Relaxed structures from a DFT study of a vacancy of Mo in free-standing monolayer MoS2 (2H) under 2% biaxial compression

They can include metastable forms and reference structures, such as a clean host or a free molecule. Learned potentials proposed many of the starting structures, and made any amorphous part.

A slab (Mo35S72, charge +2, net moment 2 μB), relaxed in r2SCAN+rVV10:
107
Lattice="18.6531 0 0 -9.3265 16.154 0 0 0 19" pbc="T T F"
S 3.094 1.789 7.91
S 6.217 1.8 7.915
S 9.328 1.798 7.921
S 12.438 1.796 7.927
S 15.561 1.781 7.932
S -1.553 4.492 7.921
S 1.551 4.498 7.917
S 4.665 4.486 7.918
S 7.773 4.488 7.919
S 10.88 4.486 7.922
S 13.987 4.481 7.923
S -3.112 7.177 7.921
S 0 7.182 7.92
S 3.112 7.179 7.923
S 6.22 7.179 7.922
S 9.325 7.178 7.921
S 12.431 7.176 7.919
S -4.666 9.868 7.917
S -1.554 9.87 7.92
S 1.557 9.872 7.925
S 4.666 9.872 7.927
S 7.773 9.872 7.924
S 10.874 9.87 7.918
S -6.21 12.559 7.909
S -3.104 12.561 7.914
S 0.002 12.565 7.923
S 3.108 12.563 7.927
S 6.208 12.564 7.929
S 9.321 12.582 7.92
S -4.653 15.249 7.907
S -7.782 15.261 7.939
S -1.551 15.259 7.918
S 1.557 15.259 7.927
S 4.661 15.25 7.932
S 0.002 1.764 7.969
S 7.815 15.281 7.999
Mo 6.216 0.006 9.493
Mo 9.326 0.004 9.501
Mo 12.435 0.006 9.508
Mo -1.542 2.701 9.506
Mo 1.541 2.7 9.492
Mo 4.653 2.687 9.494
Mo 7.77 2.693 9.497
Mo 10.881 2.693 9.503
Mo 13.998 2.686 9.506
Mo -0.001 5.387 9.5
Mo 3.114 5.38 9.499
Mo 6.218 5.383 9.499
Mo 9.326 5.384 9.5
Mo 12.434 5.382 9.501
Mo 15.538 5.38 9.501
Mo -1.556 8.075 9.499
Mo 1.555 8.074 9.501
Mo 4.667 8.074 9.503
Mo 7.773 8.077 9.501
Mo 10.878 8.076 9.498
Mo 13.985 8.074 9.497
Mo -3.112 10.769 9.495
Mo -0.001 10.769 9.5
Mo 3.11 10.769 9.506
Mo 6.224 10.766 9.507
Mo 9.326 10.779 9.5
Mo 12.428 10.766 9.493
Mo -7.758 13.467 9.489
Mo -4.662 13.46 9.49
Mo -1.556 13.463 9.496
Mo 1.554 13.463 9.505
Mo 4.66 13.459 9.511
Mo 7.757 13.468 9.509
Mo -6.217 16.138 9.483
Mo 6.217 16.137 9.516
S -0.003 1.761 11.027
S -7.819 15.281 10.996
S 3.09 1.781 11.068
S 6.213 1.796 11.074
S 9.323 1.798 11.079
S 12.434 1.799 11.085
S 15.558 1.789 11.088
S -1.553 4.498 11.082
S 1.552 4.491 11.078
S 4.665 4.481 11.076
S 7.772 4.487 11.078
S 10.878 4.488 11.08
S 13.987 4.486 11.082
S -3.113 7.179 11.077
S -0.002 7.182 11.08
S 3.11 7.176 11.079
S 6.221 7.176 11.08
S 9.327 7.177 11.079
S 12.432 7.179 11.078
S -4.667 9.872 11.073
S -1.558 9.872 11.076
S 1.552 9.87 11.08
S 4.664 9.868 11.083
S 7.778 9.87 11.082
S 10.879 9.872 11.076
S -6.211 12.564 11.071
S -3.11 12.564 11.073
S -0.004 12.565 11.078
S 3.103 12.561 11.087
S 6.209 12.56 11.091
S 9.331 12.582 11.079
S 4.653 15.249 11.093
S -4.663 15.251 11.069
S -1.559 15.259 11.074
S 1.55 15.259 11.083
S 7.784 15.263 11.059

A slab (Mo35S72, charge +2), relaxed in r2SCAN+rVV10:
107
Lattice="18.6531 0 0 -9.3265 16.154 0 0 0 19" pbc="T T F"
S 6.217 1.8 7.834
S -7.825 15.233 7.801
S -4.671 15.244 7.811
S -1.538 15.254 7.844
S 3.071 1.83 7.852
S 9.354 1.787 7.854
S 12.499 1.782 7.91
S 1.548 4.547 7.912
S 4.654 4.503 7.864
S 7.781 4.481 7.853
S 10.904 4.467 7.871
S 14.023 4.451 7.908
S -3.106 7.171 7.899
S -0.005 7.188 7.904
S 3.104 7.194 7.889
S 6.214 7.17 7.872
S 9.33 7.161 7.866
S 12.443 7.159 7.876
S 7.757 9.844 7.883
S -4.681 9.87 7.872
S -1.555 9.875 7.881
S 1.562 9.882 7.894
S 4.663 9.872 7.893
S 10.863 9.854 7.875
S 9.261 12.545 7.885
S -6.272 12.555 7.857
S -3.118 12.558 7.85
S 0.018 12.568 7.875
S 3.153 12.579 7.922
S 6.239 12.582 7.934
S 1.603 15.256 7.889
S 15.661 1.68 8.033
S 0.018 1.825 8.046
S -1.546 4.453 7.961
S 4.772 15.238 7.969
S 8.967 15.378 9.343
Mo 6.211 0 9.402
Mo 9.338 0 9.435
Mo 4.658 2.692 9.42
Mo 7.779 2.68 9.421
Mo 6.224 5.369 9.441
Mo 9.335 5.365 9.439
Mo 10.881 8.055 9.448
Mo -3.125 10.777 9.443
Mo 12.411 10.772 9.447
Mo 10.819 13.44 9.433
Mo -4.693 13.466 9.409
Mo -1.562 13.468 9.429
Mo -6.244 16.146 9.371
Mo 10.898 2.675 9.452
Mo 14.031 2.677 9.514
Mo 1.545 2.754 9.48
Mo 0 5.418 9.508
Mo 3.124 5.406 9.473
Mo 12.447 5.365 9.46
Mo 15.536 5.39 9.495
Mo 7.774 8.049 9.453
Mo -1.56 8.092 9.474
Mo 1.554 8.091 9.475
Mo 4.667 8.071 9.464
Mo 13.98 8.08 9.457
Mo 6.22 10.74 9.483
Mo 9.308 10.731 9.464
Mo -0.003 10.782 9.46
Mo 3.117 10.768 9.48
Mo 1.564 13.467 9.469
Mo 4.708 13.455 9.534
Mo 3.15 16.142 9.487
Mo -1.505 2.72 9.638
Mo 7.735 13.382 9.574
Mo 6.223 16.102 9.637
S -7.86 15.418 10.891
S 3.111 1.781 10.989
S 6.217 1.781 10.989
S 9.323 1.787 11.014
S 4.68 4.469 11.024
S 7.78 4.463 11.011
S 10.881 4.47 11.027
S 9.332 7.149 11.026
S 6.224 7.15 11.031
S 12.432 7.168 11.032
S 7.775 9.822 11.048
S 10.88 9.844 11.031
S -4.681 9.887 11.026
S -1.571 9.899 11.035
S 1.545 9.886 11.049
S -6.248 12.596 11.005
S -3.135 12.585 11.001
S -0.018 12.581 11.029
S -4.688 15.261 10.964
S -1.569 15.265 10.995
S 1.548 15.263 11.038
S 12.438 1.795 11.057
S 1.579 4.538 11.075
S 13.983 4.488 11.07
S -1.568 4.58 11.117
S -3.124 7.208 11.052
S -0.003 7.222 11.067
S 3.118 7.193 11.051
S 4.66 9.844 11.056
S 6.215 12.478 11.134
S 9.346 12.504 11.09
S 3.097 12.557 11.066
S 4.643 15.246 11.142
S 15.542 1.778 11.165
S 0.018 1.935 11.178
S 7.74 15.165 11.199

A slab (Mo35S72, charge +2, net moment 4 μB), relaxed in r2SCAN+rVV10:
107
Lattice="18.6531 0 0 -9.3265 16.154 0 0 0 19" pbc="T T F"
S 3.072 1.782 7.926
S 6.203 1.789 7.918
S 9.325 1.793 7.919
S 12.451 1.792 7.916
S 15.582 1.781 7.924
S -1.548 4.514 7.916
S 1.55 4.514 7.91
S 4.655 4.478 7.92
S 7.772 4.48 7.921
S 10.884 4.476 7.918
S 13.995 4.479 7.923
S -3.11 7.183 7.918
S -0.002 7.196 7.92
S 3.112 7.185 7.921
S 6.216 7.168 7.919
S 9.324 7.169 7.919
S 12.44 7.172 7.92
S -4.669 9.873 7.918
S -1.555 9.88 7.92
S 1.556 9.877 7.919
S 4.663 9.873 7.919
S 7.771 9.859 7.916
S 10.882 9.856 7.92
S 9.325 12.542 7.908
S -6.225 12.566 7.915
S -3.115 12.565 7.92
S -0.003 12.571 7.919
S 3.114 12.567 7.916
S 6.226 12.561 7.918
S -4.689 15.252 7.916
S -1.562 15.262 7.922
S 1.563 15.256 7.921
S 4.687 15.253 7.924
S 0.001 1.808 7.977
S -7.85 15.27 7.963
S 7.854 15.275 7.959
Mo 6.196 0 9.497
Mo 9.328 0.002 9.497
Mo 12.449 0.006 9.497
Mo -1.539 2.729 9.501
Mo 1.536 2.735 9.502
Mo 4.647 2.682 9.499
Mo 7.764 2.684 9.498
Mo 10.889 2.682 9.498
Mo 14.009 2.678 9.499
Mo -3.109 5.391 9.5
Mo 0.005 5.403 9.501
Mo 3.107 5.387 9.5
Mo 6.212 5.373 9.499
Mo 9.33 5.375 9.498
Mo 12.436 5.377 9.499
Mo -4.661 8.077 9.499
Mo -1.561 8.086 9.499
Mo 1.556 8.085 9.499
Mo 4.669 8.076 9.499
Mo 7.77 8.069 9.498
Mo 10.88 8.062 9.498
Mo -3.116 10.77 9.498
Mo 0.003 10.777 9.498
Mo 3.11 10.776 9.498
Mo 6.222 10.759 9.498
Mo 9.325 10.754 9.497
Mo 12.431 10.768 9.498
Mo 7.798 13.449 9.495
Mo 10.854 13.439 9.496
Mo -4.674 13.466 9.497
Mo -1.56 13.466 9.497
Mo 1.559 13.46 9.497
Mo 4.672 13.458 9.497
Mo -6.257 16.124 9.498
Mo 6.268 16.123 9.498
S 0 1.82 11.038
S -7.855 15.275 11.024
S 7.86 15.28 11.026
S 3.074 1.78 11.073
S 6.204 1.789 11.077
S 9.325 1.792 11.076
S 12.45 1.791 11.079
S 15.58 1.78 11.074
S -1.549 4.516 11.086
S 1.551 4.516 11.092
S 4.656 4.478 11.078
S 7.772 4.479 11.076
S 10.884 4.475 11.078
S 13.993 4.478 11.075
S -3.111 7.184 11.081
S -0.002 7.198 11.079
S 3.113 7.186 11.077
S 6.217 7.168 11.078
S 9.324 7.169 11.077
S 12.439 7.172 11.077
S -4.669 9.874 11.078
S -1.555 9.882 11.076
S 1.556 9.878 11.078
S 4.664 9.874 11.077
S 7.771 9.86 11.08
S 10.882 9.857 11.076
S 9.325 12.544 11.084
S -6.226 12.568 11.078
S -3.116 12.566 11.075
S -0.003 12.572 11.076
S 3.115 12.568 11.078
S 6.228 12.563 11.075
S -4.688 15.251 11.078
S -1.562 15.262 11.072
S 1.563 15.256 11.073
S 4.687 15.252 11.07

A slab (Mo35S72), relaxed in r2SCAN+rVV10:
107
Lattice="18.6531 0 0 -9.3265 16.154 0 0 0 19" pbc="T T F"
S 3.09 1.787 7.813
S -0.008 1.86 7.813
S -7.703 15.204 7.782
S -4.627 15.238 7.847
S 6.223 1.794 7.857
S 9.338 1.795 7.889
S 12.452 1.788 7.912
S 15.573 1.752 7.937
S -1.567 4.494 7.885
S 1.555 4.526 7.855
S 4.664 4.493 7.859
S 7.777 4.49 7.879
S 10.885 4.483 7.894
S 13.991 4.468 7.899
S -3.112 7.181 7.885
S -0.001 7.194 7.875
S 3.113 7.195 7.877
S 6.222 7.188 7.889
S 9.325 7.183 7.893
S 12.431 7.176 7.893
S -4.662 9.866 7.882
S -1.55 9.873 7.883
S 1.562 9.881 7.892
S 4.669 9.884 7.903
S 7.773 9.887 7.908
S 10.866 9.88 7.894
S -6.213 12.545 7.874
S -3.095 12.554 7.87
S 0.013 12.565 7.891
S 3.122 12.572 7.913
S 9.301 12.606 7.923
S -1.537 15.252 7.875
S 1.57 15.256 7.904
S 6.23 12.585 7.955
S 4.69 15.259 7.958
S 7.874 15.315 8.073
Mo 6.224 0.001 9.436
Mo 1.511 2.686 9.377
Mo 4.643 2.681 9.416
Mo -0.001 5.397 9.443
Mo 3.113 5.39 9.441
Mo -7.758 13.493 9.447
Mo -4.653 13.455 9.434
Mo -6.246 16.12 9.367
Mo 9.327 -0.001 9.466
Mo 12.43 0.003 9.497
Mo -1.519 2.69 9.469
Mo 7.766 2.692 9.451
Mo 10.885 2.692 9.475
Mo 14.006 2.682 9.493
Mo 6.214 5.38 9.452
Mo 9.326 5.384 9.465
Mo 12.437 5.381 9.472
Mo 15.538 5.391 9.464
Mo -4.663 8.077 9.464
Mo -1.554 8.079 9.46
Mo 1.554 8.079 9.459
Mo 4.663 8.077 9.467
Mo 7.774 8.08 9.473
Mo 10.878 8.08 9.469
Mo -3.107 10.769 9.457
Mo 0.001 10.77 9.466
Mo 3.108 10.77 9.481
Mo 6.217 10.762 9.495
Mo 9.326 10.788 9.485
Mo 12.438 10.761 9.458
Mo -1.553 13.46 9.456
Mo 1.555 13.461 9.481
Mo 4.655 13.457 9.518
Mo 7.764 13.502 9.555
Mo 6.25 16.126 9.563
S -7.828 15.285 10.928
S -0.005 1.753 10.958
S 3.057 1.762 10.955
S 6.191 1.794 11.011
S 9.314 1.797 11.039
S -1.547 4.504 11.026
S 1.554 4.466 10.993
S 4.651 4.463 11.013
S 7.763 4.481 11.033
S 10.877 4.489 11.048
S -3.107 7.184 11.041
S 0.002 7.177 11.033
S 3.105 7.169 11.033
S 6.215 7.167 11.039
S 9.327 7.176 11.047
S 12.436 7.181 11.044
S -4.66 9.874 11.038
S -1.557 9.872 11.038
S 1.548 9.865 11.046
S 10.887 9.877 11.048
S -6.205 12.568 11.014
S -3.113 12.568 11.029
S -0.011 12.563 11.045
S -4.685 15.265 10.985
S -1.567 15.258 11.03
S 12.435 1.801 11.066
S 15.577 1.803 11.083
S 13.995 4.491 11.053
S 4.656 9.858 11.059
S 7.78 9.869 11.062
S 6.199 12.537 11.09
S 3.091 12.553 11.073
S 9.353 12.591 11.07
S 1.538 15.256 11.059
S 4.629 15.251 11.093
S 7.668 15.194 11.218

A slab (Mo35S72), relaxed in r2SCAN+rVV10:
107
Lattice="18.6531 0 0 -9.3265 16.154 0 0 0 19" pbc="T T F"
S -7.665 15.196 7.784
S 3.073 1.804 7.931
S 6.216 1.802 7.942
S -4.655 9.857 7.945
S 10.875 9.868 7.939
S -6.196 12.537 7.911
S -3.091 12.553 7.932
S 9.301 12.589 7.923
S -4.63 15.253 7.913
S -1.539 15.256 7.946
S 9.339 1.798 7.966
S 12.462 1.795 7.994
S -1.552 4.463 8.02
S 1.545 4.498 7.988
S 4.656 4.49 7.956
S 7.775 4.489 7.958
S 10.891 4.481 7.973
S 14.003 4.464 7.995
S -3.104 7.167 7.975
S -0.002 7.174 7.976
S 3.105 7.182 7.966
S 6.216 7.179 7.961
S 9.326 7.175 7.957
S 12.439 7.166 7.966
S -1.548 9.863 7.96
S 1.555 9.87 7.967
S 4.658 9.871 7.964
S 7.765 9.874 7.952
S 0.009 12.562 7.959
S 3.11 12.567 7.973
S 6.2 12.564 7.981
S 1.566 15.259 7.973
S 4.682 15.266 8.014
S 0.004 1.737 8.071
S 15.597 1.765 8.052
S 7.814 15.277 8.055
Mo -7.765 13.503 9.441
Mo -6.25 16.127 9.446
Mo 6.223 0.003 9.509
Mo 9.326 -0.001 9.539
Mo 4.647 2.682 9.518
Mo 7.768 2.692 9.531
Mo 3.115 5.39 9.546
Mo 6.216 5.38 9.535
Mo 9.327 5.384 9.54
Mo -4.663 8.077 9.539
Mo -1.554 8.078 9.549
Mo 1.553 8.079 9.548
Mo 4.663 8.077 9.541
Mo 7.775 8.08 9.533
Mo 10.879 8.08 9.53
Mo -3.109 10.77 9.524
Mo -0.001 10.769 9.539
Mo 3.106 10.768 9.546
Mo 6.215 10.76 9.541
Mo 9.327 10.788 9.512
Mo 12.435 10.763 9.508
Mo -4.656 13.457 9.486
Mo -1.555 13.46 9.524
Mo 1.552 13.46 9.547
Mo 7.756 13.493 9.541
Mo 12.428 0.001 9.566
Mo -1.511 2.684 9.638
Mo 1.519 2.689 9.552
Mo 10.886 2.691 9.554
Mo 14.009 2.68 9.591
Mo 0.001 5.396 9.57
Mo 12.438 5.38 9.555
Mo 15.54 5.389 9.569
Mo 4.653 13.454 9.564
Mo 6.245 16.119 9.632
S -7.875 15.316 10.93
S -6.234 12.586 11.046
S -4.689 15.257 11.048
S 3.083 1.751 11.077
S 6.203 1.787 11.096
S 9.316 1.794 11.117
S 12.429 1.792 11.147
S 1.569 4.498 11.129
S 4.663 4.469 11.11
S 7.769 4.484 11.112
S 10.875 4.49 11.127
S 13.988 4.493 11.149
S -3.114 7.196 11.13
S 0.001 7.196 11.135
S 3.113 7.183 11.123
S 6.223 7.177 11.112
S 9.328 7.184 11.111
S 12.429 7.189 11.117
S -4.671 9.885 11.101
S -1.562 9.882 11.114
S 1.55 9.875 11.122
S 4.663 9.867 11.121
S 7.788 9.882 11.106
S 10.878 9.89 11.093
S 6.217 12.548 11.122
S -3.123 12.572 11.091
S -0.012 12.566 11.114
S 3.096 12.555 11.131
S 9.35 12.61 11.069
S -1.569 15.255 11.102
S 1.537 15.252 11.129
S 15.561 1.783 11.194
S 0.01 1.875 11.216
S -1.557 4.528 11.158
S 4.628 15.237 11.153
S 7.714 15.212 11.2

A slab (Mo35S72, net moment 2 μB), relaxed in r2SCAN+rVV10:
107
Lattice="18.6531 0 0 -9.3265 16.154 0 0 0 19" pbc="T T F"
S 0.073 1.742 7.841
S 3.163 1.828 7.821
S 1.571 4.501 7.849
S -7.78 15.344 7.836
S -4.642 15.263 7.846
S 15.585 1.728 7.926
S 6.256 1.806 7.865
S 9.353 1.798 7.89
S 12.46 1.784 7.908
S -1.533 4.436 7.885
S 4.692 4.515 7.865
S 7.798 4.502 7.883
S 10.901 4.488 7.895
S 14.007 4.458 7.897
S -3.109 7.161 7.887
S -0.003 7.17 7.877
S 3.113 7.185 7.879
S 6.234 7.2 7.89
S 9.338 7.195 7.895
S 12.438 7.181 7.893
S -4.679 9.88 7.886
S -1.565 9.865 7.884
S 1.545 9.866 7.89
S 4.654 9.872 7.9
S 7.775 9.897 7.907
S 10.865 9.9 7.896
S -6.251 12.606 7.882
S -3.118 12.565 7.875
S -0.009 12.558 7.889
S 3.091 12.553 7.907
S 6.188 12.556 7.935
S 9.288 12.632 7.924
S 1.551 15.248 7.9
S 4.642 15.234 7.936
S -1.546 15.257 7.877
S 7.761 15.249 8.017
Mo 3.127 0.046 9.397
Mo 6.224 0.011 9.442
Mo 1.603 2.685 9.4
Mo 4.695 2.711 9.43
Mo 0.014 5.364 9.443
Mo 3.122 5.384 9.444
Mo -4.674 13.484 9.44
Mo 9.323 0 9.467
Mo -1.476 2.619 9.455
Mo 7.794 2.702 9.456
Mo 10.901 2.694 9.474
Mo 14.023 2.669 9.485
Mo -3.092 5.356 9.461
Mo 6.237 5.398 9.456
Mo 9.345 5.395 9.468
Mo 12.454 5.381 9.47
Mo -4.662 8.077 9.463
Mo -1.557 8.064 9.458
Mo 1.549 8.064 9.458
Mo 4.662 8.073 9.467
Mo 7.784 8.093 9.474
Mo 10.887 8.094 9.47
Mo -6.234 10.798 9.459
Mo -3.121 10.773 9.456
Mo -0.015 10.76 9.464
Mo 3.09 10.756 9.478
Mo 6.201 10.754 9.49
Mo 9.323 10.809 9.484
Mo 4.624 13.438 9.508
Mo -1.568 13.463 9.457
Mo 1.534 13.451 9.478
Mo 7.71 13.479 9.537
Mo -7.796 13.565 9.451
Mo 3.088 16.146 9.491
Mo 6.202 16.092 9.537
S 0.07 1.619 10.917
S -7.89 15.406 10.911
S 3.137 1.81 10.995
S 6.231 1.805 11.021
S 9.334 1.8 11.042
S -1.515 4.436 11.016
S 1.567 4.456 11.012
S 4.679 4.493 11.022
S 7.787 4.495 11.037
S 10.897 4.493 11.047
S 14.015 4.476 11.048
S -3.102 7.162 11.034
S -0.002 7.155 11.029
S 3.104 7.163 11.034
S 6.226 7.183 11.042
S 9.34 7.19 11.047
S 12.445 7.185 11.043
S -4.676 9.886 11.033
S -1.571 9.862 11.035
S 1.532 9.851 11.044
S 10.884 9.899 11.046
S -6.242 12.624 11.014
S -3.131 12.575 11.027
S -0.029 12.555 11.043
S -4.685 15.282 11.009
S -1.571 15.26 11.033
S 12.45 1.795 11.06
S 15.6 1.768 11.064
S 4.642 9.851 11.057
S 7.78 9.884 11.06
S 3.065 12.539 11.068
S 6.164 12.519 11.087
S 9.333 12.626 11.062
S 1.526 15.248 11.057
S 4.599 15.231 11.087
S 7.622 15.168 11.179

A slab (Mo35S72), relaxed in r2SCAN+rVV10:
107
Lattice="18.6531 0 0 -9.3265 16.154 0 0 0 19" pbc="T T F"
S 6.196 1.766 7.811
S 9.322 1.786 7.775
S 12.454 1.787 7.767
S 15.612 1.756 7.802
S 0.008 1.854 7.827
S 4.651 4.446 7.788
S -1.549 4.529 7.781
S 1.56 4.474 7.808
S 7.77 4.474 7.765
S 10.889 4.483 7.76
S 14.006 4.475 7.768
S -3.112 7.201 7.779
S -0.002 7.196 7.777
S 3.107 7.177 7.77
S 6.223 7.176 7.764
S 9.337 7.188 7.765
S 12.441 7.188 7.775
S -4.671 9.902 7.815
S -1.572 9.893 7.8
S 1.542 9.879 7.779
S 4.665 9.874 7.769
S 7.802 9.903 7.788
S 10.895 9.905 7.81
S -0.027 12.569 7.799
S 3.093 12.557 7.776
S 6.231 12.564 7.806
S -1.584 15.249 7.815
S 1.534 15.249 7.778
S 4.631 15.231 7.78
S 7.723 15.217 7.821
S 3.039 1.681 7.892
S -6.238 12.637 7.902
S -3.152 12.59 7.861
S 9.391 12.682 7.89
S -4.736 15.238 7.902
Mo 10.891 2.689 9.34
Mo 14.017 2.677 9.344
Mo 6.22 5.377 9.341
Mo 9.331 5.382 9.335
Mo 12.443 5.378 9.34
Mo 4.665 8.076 9.34
Mo 7.78 8.08 9.341
Mo 3.091 16.15 9.35
Mo 9.322 -0.001 9.364
Mo -1.494 2.746 9.361
Mo 1.55 2.717 9.433
Mo 4.656 2.667 9.393
Mo 7.774 2.688 9.357
Mo -3.115 5.403 9.351
Mo 0.002 5.415 9.363
Mo 3.116 5.394 9.359
Mo -4.665 8.082 9.364
Mo -1.555 8.089 9.362
Mo 1.556 8.084 9.352
Mo 10.885 8.078 9.357
Mo -6.214 10.77 9.42
Mo -3.113 10.772 9.403
Mo -0.005 10.773 9.37
Mo 3.103 10.764 9.351
Mo 6.214 10.758 9.358
Mo 9.345 10.788 9.392
Mo 4.638 13.445 9.361
Mo -1.558 13.465 9.403
Mo 1.544 13.457 9.361
Mo 7.748 13.453 9.428
Mo 6.202 16.076 9.36
Mo -3.108 16.151 9.42
Mo -4.679 13.471 9.49
S -8.564 15.713 9.473
Mo -7.694 13.464 9.563
Mo -6.181 16.086 9.564
S 9.341 1.805 10.927
S 12.451 1.796 10.918
S 15.595 1.766 10.907
S -1.562 4.539 10.936
S 4.674 4.493 10.934
S 7.78 4.493 10.918
S 10.886 4.484 10.912
S 13.996 4.473 10.919
S -3.111 7.184 10.936
S 0.005 7.202 10.939
S 3.118 7.191 10.927
S 6.224 7.176 10.912
S 9.325 7.17 10.918
S 12.434 7.163 10.928
S 1.559 9.87 10.935
S 4.658 9.859 10.926
S 7.773 9.86 10.934
S 3.092 12.549 10.938
S 4.615 15.237 10.934
S 1.55 15.256 10.935
S 3.106 1.825 11.026
S 6.235 1.816 10.964
S -0.015 1.911 10.986
S 1.564 4.545 10.955
S -4.656 9.843 10.973
S 10.872 9.847 10.963
S -1.544 9.866 10.957
S -3.079 12.548 11.007
S 6.173 12.528 10.953
S 0.011 12.559 10.956
S 9.299 12.553 11.023
S 7.666 15.213 10.982
S -1.525 15.264 10.973
S -6.195 12.493 11.092
S -4.59 15.272 11.092
S -7.684 15.206 11.24

A slab (Mo35S72, net moment 4 μB), relaxed in r2SCAN+rVV10:
107
Lattice="18.6531 0 0 -9.3265 16.154 0 0 0 19" pbc="T T F"
S 3.109 1.799 7.922
S 6.219 1.795 7.924
S 9.333 1.793 7.924
S 12.455 1.789 7.924
S 15.595 1.765 7.934
S -1.539 4.496 7.921
S 1.557 4.504 7.914
S 4.667 4.491 7.924
S 7.778 4.484 7.924
S 10.891 4.481 7.924
S 14.005 4.472 7.925
S -3.11 7.179 7.926
S -0.002 7.19 7.923
S 3.108 7.184 7.922
S 6.22 7.177 7.924
S 9.331 7.174 7.924
S 12.44 7.173 7.925
S -4.673 9.879 7.926
S -1.564 9.877 7.924
S 1.547 9.874 7.923
S 4.658 9.868 7.922
S 7.77 9.865 7.923
S 10.881 9.868 7.924
S -6.24 12.587 7.925
S -3.124 12.571 7.926
S -0.011 12.567 7.924
S 3.098 12.558 7.921
S 6.202 12.551 7.912
S 9.323 12.559 7.92
S 4.663 15.237 7.918
S -4.696 15.263 7.925
S -1.567 15.26 7.925
S 1.553 15.255 7.924
S 0.024 1.761 7.982
S 7.808 15.246 7.972
S -7.883 15.319 7.973
Mo 3.08 0.02 9.502
Mo 6.202 0.003 9.501
Mo 9.323 -0.001 9.5
Mo -1.503 2.707 9.5
Mo 1.578 2.72 9.502
Mo 4.667 2.696 9.501
Mo 7.777 2.69 9.5
Mo 10.894 2.685 9.5
Mo 14.018 2.675 9.5
Mo -3.103 5.38 9.501
Mo 0.006 5.397 9.501
Mo 3.112 5.393 9.501
Mo 6.222 5.384 9.5
Mo 9.334 5.379 9.5
Mo 12.447 5.375 9.501
Mo -4.665 8.078 9.501
Mo -1.557 8.082 9.501
Mo 1.553 8.082 9.501
Mo 4.663 8.076 9.5
Mo 7.774 8.072 9.5
Mo 10.885 8.072 9.501
Mo -3.119 10.775 9.501
Mo -0.008 10.773 9.501
Mo 3.103 10.766 9.5
Mo 6.211 10.761 9.5
Mo 9.324 10.762 9.5
Mo 12.424 10.779 9.501
Mo 4.655 13.449 9.499
Mo 7.759 13.426 9.498
Mo -4.683 13.472 9.502
Mo -1.565 13.465 9.501
Mo 1.548 13.46 9.5
Mo 10.849 13.475 9.501
Mo 3.115 16.149 9.499
Mo 6.23 16.1 9.499
S 0.026 1.767 11.026
S -7.881 15.319 11.033
S 7.813 15.251 11.018
S 3.11 1.8 11.081
S 6.22 1.795 11.078
S 9.334 1.793 11.076
S 12.455 1.788 11.076
S 15.595 1.764 11.066
S -1.539 4.495 11.082
S 1.557 4.506 11.088
S 4.667 4.491 11.078
S 7.778 4.484 11.077
S 10.891 4.48 11.076
S 14.004 4.471 11.077
S -3.11 7.18 11.077
S -0.001 7.19 11.079
S 3.109 7.185 11.079
S 6.22 7.177 11.077
S 9.331 7.174 11.077
S 12.44 7.173 11.077
S -4.673 9.879 11.077
S -1.563 9.878 11.078
S 1.548 9.875 11.078
S 4.658 9.868 11.078
S 7.769 9.865 11.077
S 10.88 9.869 11.078
S -6.24 12.587 11.078
S -3.123 12.571 11.077
S -0.01 12.567 11.077
S 3.099 12.559 11.078
S 6.203 12.552 11.086
S 9.321 12.56 11.08
S 4.663 15.237 11.079
S -4.695 15.263 11.078
S -1.566 15.26 11.076
S 1.553 15.255 11.075
